Relaxed structures from a DFT study of gaseous SeH(NHMe); name: hydrido(methylamido)selenium

They can include metastable forms and fragments. An ion may have rearranged or come apart. Learned potentials proposed many of the starting structures.

The neutral form of SeH(NHMe) (1 C, 5 H, 1 N and 1 Se atoms, singlet), relaxed in ωB97X-D3(BJ):
8
pbc="F F F"
Se 0.104 -1.584 1.145
H -0.127 -0.543 2.171
C -0.341 0.496 -0.66
N 0.624 -0.518 -0.253
H 0.051 1.03 -1.53
H -0.568 1.228 0.128
H -1.273 0.006 -0.947
H 1.53 -0.115 -0.056

The cation of SeH(NHMe) (1 C, 5 H, 1 N and 1 Se atoms, charge +1, doublet), relaxed in ωB97X-D3(BJ):
8
pbc="F F F"
Se 1.386 0.256 -1.246
H 2.67 0.166 -0.534
C -1.057 -0.052 0.134
N 0.401 -0.021 0.189
H -1.407 -1.031 0.47
H -1.393 0.126 -0.887
H -1.455 0.724 0.791
H 0.854 -0.168 1.084

The anion of SeH(NHMe) (1 C, 5 H, 1 N and 1 Se atoms, charge -1, doublet), relaxed in ωB97X-D3(BJ):
8
pbc="F F F"
Se 0.758 -1.187 2.289
H 0.268 0.184 2.492
C -0.456 0.384 -0.899
N 0.704 -0.395 -1.224
H -0.182 1.205 -0.218
H -1.18 -0.218 -0.331
H -0.927 0.8 -1.796
H 1.015 -0.773 -0.313
